Relaxed structures from a DFT study of these cases:
- the reaction benzaldehyde → C7H6O* (in which the surface's Si-N bond parts) on amorphous Si3N4 with 4.3 NH2 and 4.3 NH per nm²
- the reaction NH2* + benzaldehyde → N=C7H6* + H2O on amorphous Si3N4 with 4.3 NH2 and 4.3 NH per nm²
- the reaction N-H* + benzaldehyde → N-(benzaldehyde·H)* on amorphous Si3N4 with 4.3 NH2 and 4.3 NH per nm²
- benzaldehyde adsorbed on amorphous Si3N4 with 4.3 NH2 and 4.3 NH per nm²

They can include metastable forms and reference structures, such as a clean host or a free molecule. Learned potentials proposed many of the starting structures, and made any amorphous part.

A slab (C7H34N46OSi31), relaxed in r2SCAN+rVV10 with the first 39 atoms held:
119
Lattice="10.7284 0 0 0.5929 10.8538 0 0 0 30" pbc="T T F"
H 2.188 4.547 6
H 5.754 2.33 6.18
H 10.494 4.26 6.169
H 3.997 7.335 6.398
H 6.981 8.052 6.418
H 3.483 2.948 6.589
H 6.258 10.457 6.727
H 5.228 4.858 6.786
Si 1.007 4.578 6.898
H 1.956 8.568 7.009
H 10.335 1.802 7.178
N 3.734 6.919 7.282
Si 5.192 1.868 7.478
N 3.711 2.662 7.536
N 8.811 6.255 7.483
H 2.967 10.382 7.474
N 5.474 0.144 7.553
H 8.732 0.884 7.606
H 11.187 8.916 7.608
N 0.959 6.191 7.706
Si 7.428 7.49 7.714
N 8.138 0.096 7.828
Si 4.791 5.75 7.882
Si 2.231 7.385 7.867
N 10.335 8.554 8.019
N 1.193 3.546 8.276
Si 10.277 6.88 8.401
N 3.258 10.443 8.433
Si 10.619 2.415 8.501
N 6.178 6.616 8.522
Si 6.696 0.455 8.708
N 6.376 2.136 8.84
Si 2.89 3.427 8.774
Si 9.291 9.658 8.783
Si 8.696 4.95 8.914
N 7.897 8.588 8.904
N 9.094 3.269 8.985
N 3.942 4.813 9.137
N 2.371 7.853 9.543
Si 2.265 0.796 9.617
N 0.543 1.143 9.564
Si 3.484 9.261 9.631
Si 7.494 3.031 9.839
N 9.801 5.963 9.786
N 7.274 4.744 9.892
N 3.081 2.266 10.003
N 4.978 8.628 9.996
Si 6.634 8.92 10.035
Si 6.42 6.202 10.216
N 7.102 10.532 10.341
N 9.647 10.528 10.309
Si 3.918 5.094 10.82
N 3.423 10.559 10.81
Si 10.525 0.271 10.896
Si 1.969 7.072 11.101
N 7.013 7.6 11.114
N 5.004 6.284 11.23
N 2.295 5.347 11.271
Si 10.037 5.746 11.447
N 7.779 2.463 11.46
Si 8.427 10.335 11.502
Si 3.655 2.451 11.629
N 4.635 3.8 11.627
Si 4.714 7.941 11.619
N 0.967 9.685 11.608
N 10.525 4.109 11.813
N 0.387 7.053 11.756
N 3.038 7.998 12.139
N 4.736 1.264 12.238
N 10.473 1.36 12.27
Si 9.42 2.778 12.274
N 8.968 8.86 12.348
Si 4.371 10.705 12.266
Si 1.455 4.259 12.374
Si 10.639 8.576 12.412
Si 6.445 1.767 12.548
H 4.986 4.112 12.527
N 8.731 6.029 12.512
Si 7.924 7.514 12.546
N 2.223 2.702 12.589
N 5.236 9.275 12.611
Si 2.142 9.367 12.84
N 7.374 0.375 12.885
Si 1.259 1.402 13.223
H 8.578 5.316 13.219
N 2.934 10.839 13.319
H 5.912 9.172 13.36
H 7.91 10.696 13.739
N 6.214 2.752 13.935
N 8.985 3.245 13.887
N 1.549 4.989 13.946
N 0.85 8.815 13.871
H 1.18 5.929 14.016
N 7.061 7.684 14.036
H 6.728 3.61 14.064
H 5.263 2.854 14.254
H 6.37 6.968 14.253
H 8.399 2.599 14.403
H 9.821 3.409 14.438
O 4.914 5.578 14.44
H 0.954 8.163 14.635
H 1.188 4.414 14.698
N 0.767 1.839 14.832
H 7.664 7.818 14.838
H 4.523 8.114 14.892
H 10.694 1.308 15.154
C 3.996 5.484 15.236
H 1.513 1.712 15.506
H 3.614 4.491 15.54
C 3.764 7.935 15.645
C 3.369 6.625 15.923
H 3.45 10.009 16.06
C 3.164 8.994 16.308
C 2.371 6.387 16.87
H 2.066 5.365 17.073
C 2.169 8.751 17.251
C 1.77 7.447 17.532
H 1.692 9.581 17.76
H 0.992 7.263 18.263

A slab (C7H34N46OSi31), relaxed in r2SCAN+rVV10 with the first 39 atoms held:
119
Lattice="10.7284 0 0 0.5929 10.8538 0 0 0 30" pbc="T T F"
H 2.188 4.547 6
H 5.754 2.33 6.18
H 10.494 4.26 6.169
H 3.997 7.335 6.398
H 6.981 8.052 6.418
H 3.483 2.948 6.589
H 6.258 10.457 6.727
H 5.228 4.858 6.786
Si 1.007 4.578 6.898
H 1.956 8.568 7.009
H 10.335 1.802 7.178
N 3.734 6.919 7.282
Si 5.192 1.868 7.478
N 3.711 2.662 7.536
N 8.811 6.255 7.483
H 2.967 10.382 7.474
N 5.474 0.144 7.553
H 8.732 0.884 7.606
H 11.187 8.916 7.608
N 0.959 6.191 7.706
Si 7.428 7.49 7.714
N 8.138 0.096 7.828
Si 4.791 5.75 7.882
Si 2.231 7.385 7.867
N 10.335 8.554 8.019
N 1.193 3.546 8.276
Si 10.277 6.88 8.401
N 3.258 10.443 8.433
Si 10.619 2.415 8.501
N 6.178 6.616 8.522
Si 6.696 0.455 8.708
N 6.376 2.136 8.84
Si 2.89 3.427 8.774
Si 9.291 9.658 8.783
Si 8.696 4.95 8.914
N 7.897 8.588 8.904
N 9.094 3.269 8.985
N 3.942 4.813 9.137
N 2.371 7.853 9.543
Si 2.258 0.795 9.616
N 0.536 1.135 9.561
Si 3.482 9.261 9.63
Si 7.497 3.027 9.839
N 9.802 5.961 9.788
N 7.272 4.737 9.888
N 3.074 2.261 9.998
N 4.977 8.633 10.014
Si 6.639 8.914 10.034
Si 6.424 6.195 10.211
N 7.099 10.529 10.343
N 9.642 10.516 10.318
Si 3.916 5.099 10.824
N 3.418 10.558 10.809
Si 10.522 0.266 10.901
Si 1.959 7.068 11.106
N 7.05 7.581 11.071
N 2.29 5.347 11.269
N 5.014 6.284 11.251
Si 10.033 5.742 11.45
N 7.788 2.456 11.458
Si 8.418 10.338 11.511
Si 3.65 2.449 11.622
N 4.63 3.794 11.599
Si 4.701 7.942 11.621
N 0.957 9.678 11.618
N 10.528 4.115 11.832
N 11.104 7.054 11.766
N 4.74 1.266 12.232
N 3.034 7.99 12.154
N 10.482 1.355 12.271
Si 9.436 2.773 12.281
Si 4.377 10.705 12.258
Si 1.464 4.263 12.402
Si 10.624 8.575 12.43
N 8.941 8.859 12.377
Si 6.449 1.772 12.543
H 5.078 4.018 12.481
N 8.711 6.014 12.506
Si 7.907 7.5 12.522
N 2.224 2.696 12.587
N 5.28 9.276 12.593
Si 2.137 9.366 12.845
N 7.387 0.39 12.901
Si 1.269 1.398 13.233
H 8.623 5.33 13.251
N 2.947 10.826 13.32
H 5.632 9.118 13.528
H 7.852 10.667 13.72
N 6.183 2.855 13.838
N 9.003 3.206 13.905
H 6.463 5.586 13.862
O 7.023 7.573 13.918
N 0.852 8.811 13.882
N 1.591 4.981 13.964
H 1.171 5.891 14.087
H 6.921 3.414 14.238
H 8.585 2.458 14.446
H 5.363 2.765 14.414
H 9.815 3.524 14.425
H 4.52 6.643 14.446
C 6.543 6.394 14.603
H 0.957 8.141 14.63
H 1.374 4.378 14.747
N 0.787 1.819 14.839
H 10.703 1.314 15.17
N 5.239 6.559 15.156
H 9.041 7.425 15.167
H 1.53 1.69 15.515
C 7.544 5.97 15.664
C 8.797 6.566 15.781
H 5.196 7.349 15.789
H 6.245 4.448 16.422
C 7.232 4.89 16.49
C 9.733 6.069 16.682
H 10.705 6.544 16.765
C 8.168 4.389 17.384
C 9.428 4.971 17.475
H 7.914 3.543 18.013
H 10.163 4.578 18.169

A slab (C7H34N46OSi31), relaxed in r2SCAN+rVV10 with the first 39 atoms held:
119
Lattice="10.7284 0 0 0.5929 10.8538 0 0 0 30" pbc="T T F"
H 2.188 4.547 6
H 5.754 2.33 6.18
H 10.494 4.26 6.169
H 3.997 7.335 6.398
H 6.981 8.052 6.418
H 3.483 2.948 6.589
H 6.258 10.457 6.727
H 5.228 4.858 6.786
Si 1.007 4.578 6.898
H 1.956 8.568 7.009
H 10.335 1.802 7.178
N 3.734 6.919 7.282
Si 5.192 1.868 7.478
N 3.711 2.662 7.536
N 8.811 6.255 7.483
H 2.967 10.382 7.474
N 5.474 0.144 7.553
H 8.732 0.884 7.606
H 11.187 8.916 7.608
N 0.959 6.191 7.706
Si 7.428 7.49 7.714
N 8.138 0.096 7.828
Si 4.791 5.75 7.882
Si 2.231 7.385 7.867
N 10.335 8.554 8.019
N 1.193 3.546 8.276
Si 10.277 6.88 8.401
N 3.258 10.443 8.433
Si 10.619 2.415 8.501
N 6.178 6.616 8.522
Si 6.696 0.455 8.708
N 6.376 2.136 8.84
Si 2.89 3.427 8.774
Si 9.291 9.658 8.783
Si 8.696 4.95 8.914
N 7.897 8.588 8.904
N 9.094 3.269 8.985
N 3.942 4.813 9.137
N 2.371 7.853 9.543
Si 2.261 0.794 9.616
N 0.539 1.139 9.563
Si 3.485 9.261 9.629
Si 7.497 3.028 9.84
N 9.801 5.962 9.787
N 7.274 4.74 9.893
N 3.079 2.259 9.994
N 4.98 8.626 9.995
Si 6.639 8.918 10.038
Si 6.425 6.199 10.217
N 7.101 10.53 10.344
N 9.644 10.523 10.315
Si 3.921 5.096 10.823
N 3.425 10.557 10.809
Si 10.525 0.269 10.9
Si 1.962 7.069 11.099
N 7.031 7.593 11.103
N 2.296 5.348 11.272
N 5.013 6.283 11.252
Si 10.035 5.74 11.448
N 7.789 2.455 11.459
Si 8.423 10.339 11.51
Si 3.658 2.448 11.617
N 4.639 3.79 11.587
Si 4.706 7.947 11.609
N 0.962 9.677 11.602
N 10.524 4.107 11.821
N 11.109 7.051 11.76
N 3.035 7.996 12.135
N 4.742 1.266 12.234
N 10.487 1.351 12.278
Si 9.432 2.767 12.278
Si 4.377 10.707 12.265
Si 1.458 4.258 12.382
Si 10.637 8.574 12.42
N 8.96 8.862 12.37
Si 6.448 1.774 12.549
H 5.126 3.994 12.454
N 8.722 6.019 12.51
Si 7.922 7.508 12.544
N 2.227 2.703 12.57
N 5.25 9.274 12.597
Si 2.141 9.373 12.829
N 7.381 0.385 12.899
Si 1.279 1.412 13.232
H 8.589 5.324 13.237
N 2.94 10.833 13.316
H 5.801 9.125 13.436
H 7.866 10.675 13.729
N 6.185 2.871 13.827
N 9.009 3.19 13.912
N 1.56 4.986 13.948
N 0.86 8.817 13.871
H 1.212 5.932 14.037
N 7.052 7.654 14.041
H 6.925 3.454 14.186
H 4.273 4.937 14.299
H 6.426 6.901 14.301
H 8.557 2.43 14.41
H 9.866 3.384 14.425
H 3.89 7.225 14.392
H 5.393 2.77 14.45
H 0.971 8.171 14.638
H 1.256 4.413 14.725
N 0.841 1.903 14.832
H 7.633 7.876 14.839
H 0.172 1.297 15.291
C 3.97 4.751 15.347
H 1.656 1.99 15.432
C 3.73 7.203 15.466
H 3.521 9.335 15.648
O 3.94 3.622 15.8
C 3.695 5.973 16.123
C 3.506 8.381 16.166
C 3.438 5.921 17.495
C 3.249 8.323 17.533
H 3.423 4.956 17.987
H 3.074 9.239 18.084
C 3.214 7.096 18.194
H 3.016 7.064 19.259

A slab (C7H34N46OSi31), relaxed in r2SCAN+rVV10 with the first 39 atoms held:
119
Lattice="10.7284 0 0 0.5929 10.8538 0 0 0 30" pbc="T T F"
H 2.188 4.547 6
H 5.754 2.33 6.18
H 10.494 4.26 6.169
H 3.997 7.335 6.398
H 6.981 8.052 6.418
H 3.483 2.948 6.589
H 6.258 10.457 6.727
H 5.228 4.858 6.786
Si 1.007 4.578 6.898
H 1.956 8.568 7.009
H 10.335 1.802 7.178
N 3.734 6.919 7.282
Si 5.192 1.868 7.478
N 3.711 2.662 7.536
N 8.811 6.255 7.483
H 2.967 10.382 7.474
N 5.474 0.144 7.553
H 8.732 0.884 7.606
H 11.187 8.916 7.608
N 0.959 6.191 7.706
Si 7.428 7.49 7.714
N 8.138 0.096 7.828
Si 4.791 5.75 7.882
Si 2.231 7.385 7.867
N 10.335 8.554 8.019
N 1.193 3.546 8.276
Si 10.277 6.88 8.401
N 3.258 10.443 8.433
Si 10.619 2.415 8.501
N 6.178 6.616 8.522
Si 6.696 0.455 8.708
N 6.376 2.136 8.84
Si 2.89 3.427 8.774
Si 9.291 9.658 8.783
Si 8.696 4.95 8.914
N 7.897 8.588 8.904
N 9.094 3.269 8.985
N 3.942 4.813 9.137
N 2.371 7.853 9.543
Si 2.261 0.797 9.615
N 0.539 1.135 9.558
Si 3.483 9.262 9.634
Si 7.499 3.028 9.839
N 9.795 5.968 9.786
N 7.278 4.741 9.9
N 3.079 2.262 9.997
N 4.978 8.635 10.015
Si 6.637 8.919 10.036
Si 6.416 6.196 10.209
N 7.104 10.531 10.344
N 9.65 10.516 10.317
Si 3.921 5.088 10.826
N 3.418 10.562 10.813
Si 10.531 0.266 10.901
Si 1.969 7.06 11.103
N 7.034 7.583 11.084
N 5.007 6.282 11.235
N 2.296 5.333 11.286
Si 10.032 5.749 11.444
N 7.794 2.461 11.457
Si 8.426 10.335 11.511
Si 3.654 2.448 11.625
N 4.638 3.789 11.604
Si 4.708 7.936 11.628
N 0.963 9.679 11.624
N 10.503 4.111 11.79
N 11.111 7.048 11.752
N 3.038 7.983 12.147
N 4.739 1.268 12.246
N 10.5 1.356 12.267
Si 9.443 2.754 12.272
Si 4.377 10.705 12.264
Si 1.424 4.231 12.368
Si 10.639 8.566 12.424
N 8.959 8.852 12.367
Si 6.457 1.769 12.544
H 5.105 4.009 12.481
Si 7.912 7.509 12.516
N 2.217 2.697 12.577
N 8.768 6.052 12.565
N 5.274 9.278 12.591
Si 2.146 9.352 12.842
N 7.389 0.384 12.892
H 8.404 5.27 13.095
Si 1.28 1.383 13.264
N 2.946 10.811 13.332
H 5.631 9.131 13.525
H 7.926 10.707 13.75
N 6.225 2.901 13.815
N 9.077 3.172 13.926
O 6.942 7.516 13.854
N 0.871 8.77 13.878
N 1.289 4.833 14
H 0.898 5.767 14.062
H 7.077 3.292 14.204
H 9.83 3.74 14.307
H 8.966 2.359 14.523
H 5.549 2.643 14.519
H 2.158 4.82 14.522
H 1.013 8.054 14.576
N 0.855 1.644 14.913
H 0.739 2.608 15.198
H 8.465 7.062 15.158
C 7.453 7.504 15.182
H 1.491 1.177 15.544
H 6.475 5.781 15.603
H 9.704 8.977 15.565
C 7.56 8.917 15.71
C 8.807 9.524 15.828
H 5.439 9.177 15.909
N 6.506 6.731 15.96
C 6.409 9.653 15.999
C 8.321 0 16.225
H 9.301 0.462 16.274
C 5.921 0.126 16.396
C 7.173 0.727 16.513
H 5.023 0.693 16.615
H 7.25 1.764 16.817
H 6.797 6.699 16.93

A slab (C7H34N46OSi31), relaxed in r2SCAN+rVV10 with the first 39 atoms held:
119
Lattice="10.7284 0 0 0.5929 10.8538 0 0 0 30" pbc="T T F"
H 2.188 4.547 6
H 5.754 2.33 6.18
H 10.494 4.26 6.169
H 3.997 7.335 6.398
H 6.981 8.052 6.418
H 3.483 2.948 6.589
H 6.258 10.457 6.727
H 5.228 4.858 6.786
Si 1.007 4.578 6.898
H 1.956 8.568 7.009
H 10.335 1.802 7.178
N 3.734 6.919 7.282
Si 5.192 1.868 7.478
N 3.711 2.662 7.536
N 8.811 6.255 7.483
H 2.967 10.382 7.474
N 5.474 0.144 7.553
H 8.732 0.884 7.606
H 11.187 8.916 7.608
N 0.959 6.191 7.706
Si 7.428 7.49 7.714
N 8.138 0.096 7.828
Si 4.791 5.75 7.882
Si 2.231 7.385 7.867
N 10.335 8.554 8.019
N 1.193 3.546 8.276
Si 10.277 6.88 8.401
N 3.258 10.443 8.433
Si 10.619 2.415 8.501
N 6.178 6.616 8.522
Si 6.696 0.455 8.708
N 6.376 2.136 8.84
Si 2.89 3.427 8.774
Si 9.291 9.658 8.783
Si 8.696 4.95 8.914
N 7.897 8.588 8.904
N 9.094 3.269 8.985
N 3.942 4.813 9.137
N 2.371 7.853 9.543
Si 2.261 0.796 9.615
N 0.539 1.138 9.561
Si 3.486 9.26 9.628
Si 7.499 3.027 9.84
N 9.8 5.964 9.783
N 7.275 4.739 9.893
N 3.075 2.263 10.001
N 4.98 8.625 9.999
Si 6.639 8.916 10.04
Si 6.426 6.199 10.215
N 7.101 10.53 10.346
N 9.644 10.526 10.318
Si 3.923 5.096 10.823
N 3.428 10.56 10.805
Si 10.529 0.269 10.902
Si 1.962 7.065 11.105
N 7.041 7.587 11.094
N 5.015 6.283 11.249
N 2.301 5.341 11.289
Si 10.028 5.746 11.441
N 7.797 2.453 11.46
Si 8.425 10.339 11.511
Si 3.658 2.454 11.624
N 4.647 3.79 11.588
Si 4.703 7.944 11.615
N 0.959 9.672 11.6
N 10.516 4.115 11.808
N 11.105 7.049 11.763
N 3.035 7.99 12.14
N 4.739 1.272 12.25
N 10.506 1.355 12.278
Si 9.447 2.76 12.279
Si 4.377 10.706 12.258
Si 1.434 4.251 12.386
Si 10.633 8.574 12.43
N 8.954 8.863 12.379
Si 6.456 1.772 12.544
H 5.121 4.018 12.456
N 8.719 6.02 12.506
Si 7.914 7.508 12.546
N 2.236 2.719 12.594
N 5.264 9.28 12.582
Si 2.139 9.363 12.823
N 7.391 0.39 12.904
H 8.555 5.317 13.217
Si 1.303 1.408 13.267
N 2.939 10.82 13.306
H 5.729 9.107 13.467
H 7.828 10.661 13.715
N 6.213 2.871 13.834
N 9.045 3.211 13.915
N 0.864 8.813 13.875
N 1.31 4.86 14.013
N 7.023 7.615 14.022
H 0.907 5.787 14.088
H 6.98 3.412 14.207
H 9.841 3.677 14.341
H 6.45 6.833 14.308
H 5.398 2.805 14.42
H 8.789 2.427 14.505
H 2.179 4.865 14.535
H 1.008 8.152 14.627
H 7.506 7.988 14.828
N 1.009 1.781 14.914
H 0.87 2.756 15.141
H 0.387 1.185 15.44
H 3.972 0.336 15.485
H 2.718 9.785 15.744
H 6.375 0.898 15.864
C 5.233 10.492 15.985
C 3.32 8.931 16.111
O 2.831 7.826 16.242
C 6.571 10.8 16.199
C 4.731 9.253 16.39
C 7.397 9.884 16.843
C 5.564 8.335 17.034
H 8.44 10.125 17.017
H 5.147 7.384 17.343
C 6.89 8.656 17.272
H 7.538 7.955 17.785

A slab (C7H34N46OSi31), relaxed in r2SCAN+rVV10 with the first 39 atoms held:
119
Lattice="10.7284 0 0 0.5929 10.8538 0 0 0 30" pbc="T T F"
H 2.188 4.547 6
H 5.754 2.33 6.18
H 10.494 4.26 6.169
H 3.997 7.335 6.398
H 6.981 8.052 6.418
H 3.483 2.948 6.589
H 6.258 10.457 6.727
H 5.228 4.858 6.786
Si 1.007 4.578 6.898
H 1.956 8.568 7.009
H 10.335 1.802 7.178
N 3.734 6.919 7.282
Si 5.192 1.868 7.478
N 3.711 2.662 7.536
N 8.811 6.255 7.483
H 2.967 10.382 7.474
N 5.474 0.144 7.553
H 8.732 0.884 7.606
H 11.187 8.916 7.608
N 0.959 6.191 7.706
Si 7.428 7.49 7.714
N 8.138 0.096 7.828
Si 4.791 5.75 7.882
Si 2.231 7.385 7.867
N 10.335 8.554 8.019
N 1.193 3.546 8.276
Si 10.277 6.88 8.401
N 3.258 10.443 8.433
Si 10.619 2.415 8.501
N 6.178 6.616 8.522
Si 6.696 0.455 8.708
N 6.376 2.136 8.84
Si 2.89 3.427 8.774
Si 9.291 9.658 8.783
Si 8.696 4.95 8.914
N 7.897 8.588 8.904
N 9.094 3.269 8.985
N 3.942 4.813 9.137
N 2.371 7.853 9.543
Si 2.262 0.795 9.617
N 0.54 1.138 9.561
Si 3.486 9.26 9.629
Si 7.497 3.029 9.838
N 9.8 5.965 9.786
N 7.275 4.741 9.893
N 3.076 2.261 9.999
N 4.981 8.626 9.996
Si 6.639 8.918 10.039
Si 6.423 6.199 10.217
N 7.101 10.531 10.344
N 9.644 10.526 10.313
Si 3.92 5.094 10.825
N 3.427 10.558 10.809
Si 10.525 0.27 10.895
Si 1.965 7.065 11.099
N 7.031 7.591 11.104
N 5.011 6.283 11.247
N 2.294 5.343 11.273
Si 10.036 5.741 11.444
N 7.79 2.458 11.457
Si 8.425 10.342 11.509
Si 3.655 2.448 11.624
N 4.633 3.791 11.599
Si 4.707 7.943 11.612
N 0.964 9.682 11.602
N 10.524 4.107 11.805
N 11.112 7.049 11.762
N 3.035 7.996 12.132
N 4.743 1.268 12.241
N 10.484 1.353 12.271
Si 9.435 2.772 12.27
Si 4.383 10.706 12.262
Si 1.454 4.254 12.385
Si 10.64 8.575 12.417
N 8.966 8.865 12.364
Si 6.45 1.781 12.544
H 5.089 4.004 12.484
N 8.731 6.024 12.513
Si 7.926 7.512 12.543
N 2.225 2.698 12.587
N 5.255 9.273 12.593
Si 2.147 9.372 12.824
N 7.38 0.389 12.899
Si 1.272 1.397 13.23
H 8.577 5.321 13.227
N 2.947 10.83 13.316
H 5.812 9.123 13.429
H 7.851 10.672 13.723
N 6.203 2.908 13.805
N 9.029 3.208 13.907
N 0.867 8.813 13.87
N 1.522 4.953 13.964
N 7.064 7.671 14.036
H 6.974 3.471 14.131
H 1.004 5.81 14.104
H 6.39 6.958 14.291
H 8.592 2.457 14.431
H 9.88 3.449 14.405
H 3.176 6.92 14.438
H 5.534 2.718 14.538
H 0.977 8.141 14.615
H 1.347 4.306 14.723
N 0.795 1.816 14.842
H 7.645 7.867 14.84
H 10.739 1.273 15.182
H 4.08 4.774 15.206
C 3.868 6.907 15.27
H 1.555 1.703 15.503
H 3.852 9.039 15.556
C 4.389 5.694 15.689
C 4.255 8.09 15.899
C 5.312 5.659 16.739
O 5.586 3.292 16.782
C 5.169 8.062 16.949
C 5.872 4.389 17.214
C 5.7 6.849 17.363
H 5.468 8.983 17.433
H 6.608 4.492 18.042
H 6.417 6.81 18.178

A slab (C7H32N46Si31), relaxed in r2SCAN+rVV10 with the first 39 atoms held:
116
Lattice="10.7284 0 0 0.5929 10.8538 0 0 0 30" pbc="T T F"
H 2.188 4.547 6
H 5.754 2.33 6.18
H 10.494 4.26 6.169
H 3.997 7.335 6.398
H 6.981 8.052 6.418
H 3.483 2.948 6.589
H 6.258 10.457 6.727
H 5.228 4.858 6.786
Si 1.007 4.578 6.898
H 1.956 8.568 7.009
H 10.335 1.802 7.178
N 3.734 6.919 7.282
Si 5.192 1.868 7.478
N 3.711 2.662 7.536
N 8.811 6.255 7.483
H 2.967 10.382 7.474
N 5.474 0.144 7.553
H 8.732 0.884 7.606
H 11.187 8.916 7.608
N 0.959 6.191 7.706
Si 7.428 7.49 7.714
N 8.138 0.096 7.828
Si 4.791 5.75 7.882
Si 2.231 7.385 7.867
N 10.335 8.554 8.019
N 1.193 3.546 8.276
Si 10.277 6.88 8.401
N 3.258 10.443 8.433
Si 10.619 2.415 8.501
N 6.178 6.616 8.522
Si 6.696 0.455 8.708
N 6.376 2.136 8.84
Si 2.89 3.427 8.774
Si 9.291 9.658 8.783
Si 8.696 4.95 8.914
N 7.897 8.588 8.904
N 9.094 3.269 8.985
N 3.942 4.813 9.137
N 2.371 7.853 9.543
Si 2.259 0.796 9.614
N 0.538 1.137 9.561
Si 3.484 9.261 9.631
Si 7.496 3.028 9.837
N 9.799 5.962 9.791
N 7.274 4.739 9.893
N 3.077 2.261 9.995
N 4.979 8.634 10.015
Si 6.641 8.914 10.038
Si 6.424 6.199 10.212
N 7.101 10.529 10.343
N 9.644 10.521 10.315
Si 3.917 5.1 10.824
N 3.42 10.561 10.807
Si 10.526 0.263 10.898
Si 1.959 7.071 11.105
N 7.052 7.581 11.078
N 5.012 6.287 11.243
N 2.29 5.348 11.272
N 7.786 2.456 11.458
Si 10.032 5.746 11.457
Si 8.423 10.338 11.51
Si 3.652 2.448 11.619
N 4.628 3.795 11.598
Si 4.697 7.943 11.624
N 0.963 9.677 11.614
N 10.52 4.111 11.827
N 11.106 7.056 11.765
N 3.033 7.992 12.149
N 4.74 1.267 12.234
N 10.481 1.352 12.269
Si 9.433 2.769 12.273
Si 4.376 10.706 12.255
Si 1.46 4.258 12.39
Si 10.628 8.577 12.431
N 8.951 8.861 12.365
Si 6.449 1.769 12.54
H 5.086 4.011 12.479
N 8.732 6.031 12.541
Si 7.91 7.509 12.537
N 2.22 2.691 12.576
N 5.277 9.279 12.591
Si 2.14 9.365 12.847
N 7.386 0.387 12.903
Si 1.27 1.394 13.224
H 8.574 5.32 13.246
N 2.948 10.827 13.317
H 5.639 9.139 13.529
H 7.828 10.648 13.707
N 6.181 2.87 13.827
N 9.003 3.181 13.911
H 6.118 5.708 13.888
N 0.853 8.819 13.881
N 1.586 4.956 13.959
N 6.968 7.615 14.001
H 1.275 5.909 14.081
H 6.938 3.407 14.223
H 8.602 2.398 14.417
H 9.843 3.444 14.417
C 6.207 6.678 14.407
H 5.408 2.712 14.453
H 1.293 4.37 14.73
H 0.948 8.174 14.652
N 0.79 1.822 14.835
H 4.126 5.116 14.99
H 10.74 1.268 15.173
H 1.551 1.703 15.494
C 5.317 6.814 15.565
C 4.27 5.905 15.721
H 6.28 8.565 16.333
C 5.462 7.868 16.474
C 3.37 6.053 16.768
H 2.544 5.359 16.871
C 4.576 8 17.528
C 3.526 7.093 17.675
H 4.696 8.807 18.24
H 2.829 7.204 18.497

A slab (C7H34N46OSi31), relaxed in r2SCAN+rVV10 with the first 39 atoms held:
119
Lattice="10.7284 0 0 0.5929 10.8538 0 0 0 30" pbc="T T F"
H 2.188 4.547 6
H 5.754 2.33 6.18
H 10.494 4.26 6.169
H 3.997 7.335 6.398
H 6.981 8.052 6.418
H 3.483 2.948 6.589
H 6.258 10.457 6.727
H 5.228 4.858 6.786
Si 1.007 4.578 6.898
H 1.956 8.568 7.009
H 10.335 1.802 7.178
N 3.734 6.919 7.282
Si 5.192 1.868 7.478
N 3.711 2.662 7.536
N 8.811 6.255 7.483
H 2.967 10.382 7.474
N 5.474 0.144 7.553
H 8.732 0.884 7.606
H 11.187 8.916 7.608
N 0.959 6.191 7.706
Si 7.428 7.49 7.714
N 8.138 0.096 7.828
Si 4.791 5.75 7.882
Si 2.231 7.385 7.867
N 10.335 8.554 8.019
N 1.193 3.546 8.276
Si 10.277 6.88 8.401
N 3.258 10.443 8.433
Si 10.619 2.415 8.501
N 6.178 6.616 8.522
Si 6.696 0.455 8.708
N 6.376 2.136 8.84
Si 2.89 3.427 8.774
Si 9.291 9.658 8.783
Si 8.696 4.95 8.914
N 7.897 8.588 8.904
N 9.094 3.269 8.985
N 3.942 4.813 9.137
N 2.371 7.853 9.543
Si 2.253 0.796 9.612
N 0.533 1.143 9.57
Si 3.472 9.263 9.639
Si 7.493 3.031 9.846
N 9.795 5.97 9.789
N 7.276 4.749 9.9
N 3.076 2.258 9.99
N 4.975 8.641 9.991
Si 6.625 8.93 10.008
Si 6.407 6.202 10.219
N 7.1 10.532 10.341
N 9.647 10.52 10.306
Si 3.92 5.082 10.822
N 3.393 10.562 10.812
Si 10.523 0.263 10.905
Si 1.998 7.075 11.109
N 6.941 7.639 11.146
N 4.997 6.275 11.232
N 2.304 5.344 11.276
Si 10.05 5.746 11.448
N 7.775 2.457 11.467
Si 8.429 10.296 11.49
Si 3.648 2.437 11.615
N 4.642 3.774 11.592
Si 4.781 7.951 11.627
N 0.955 9.67 11.611
N 10.523 4.104 11.805
N 0.411 7.041 11.758
N 3.076 8.021 12.139
N 4.72 1.242 12.223
N 10.459 1.345 12.288
Si 9.422 2.776 12.274
N 8.962 8.819 12.317
Si 4.324 10.702 12.28
Si 1.455 4.256 12.377
Si 10.636 8.551 12.413
Si 6.424 1.742 12.538
H 5.094 4.005 12.469
N 8.752 6.034 12.524
N 2.213 2.694 12.561
Si 7.895 7.487 12.565
N 5.218 9.283 12.7
Si 2.129 9.359 12.845
H 6.182 9.578 12.836
N 7.26 0.274 12.862
H 8.517 5.267 13.148
Si 1.258 1.414 13.236
N 2.904 10.832 13.329
H 7.593 0.003 13.774
N 6.208 2.774 13.87
N 8.996 3.241 13.892
N 1.557 4.987 13.937
N 0.844 8.797 13.873
H 1.232 5.941 14.019
N 6.974 7.403 14.004
H 6.841 3.52 14.105
H 4.351 5.055 14.274
H 6.281 8.082 14.275
H 8.457 2.563 14.418
H 5.364 2.758 14.431
H 9.849 3.409 14.421
H 4.019 7.334 14.494
H 0.947 8.153 14.644
H 1.251 4.429 14.724
N 0.832 1.932 14.831
H 7.405 6.97 14.807
H 0.187 1.326 15.323
C 3.963 4.8 15.28
H 1.657 2.058 15.409
C 3.707 7.241 15.529
O 3.93 3.646 15.67
H 3.469 9.354 15.824
C 3.596 5.97 16.094
C 3.39 8.369 16.272
C 3.167 5.828 17.415
C 2.961 8.222 17.589
H 3.095 4.832 17.837
C 2.848 6.954 18.157
H 2.713 9.1 18.174
H 2.514 6.851 19.183
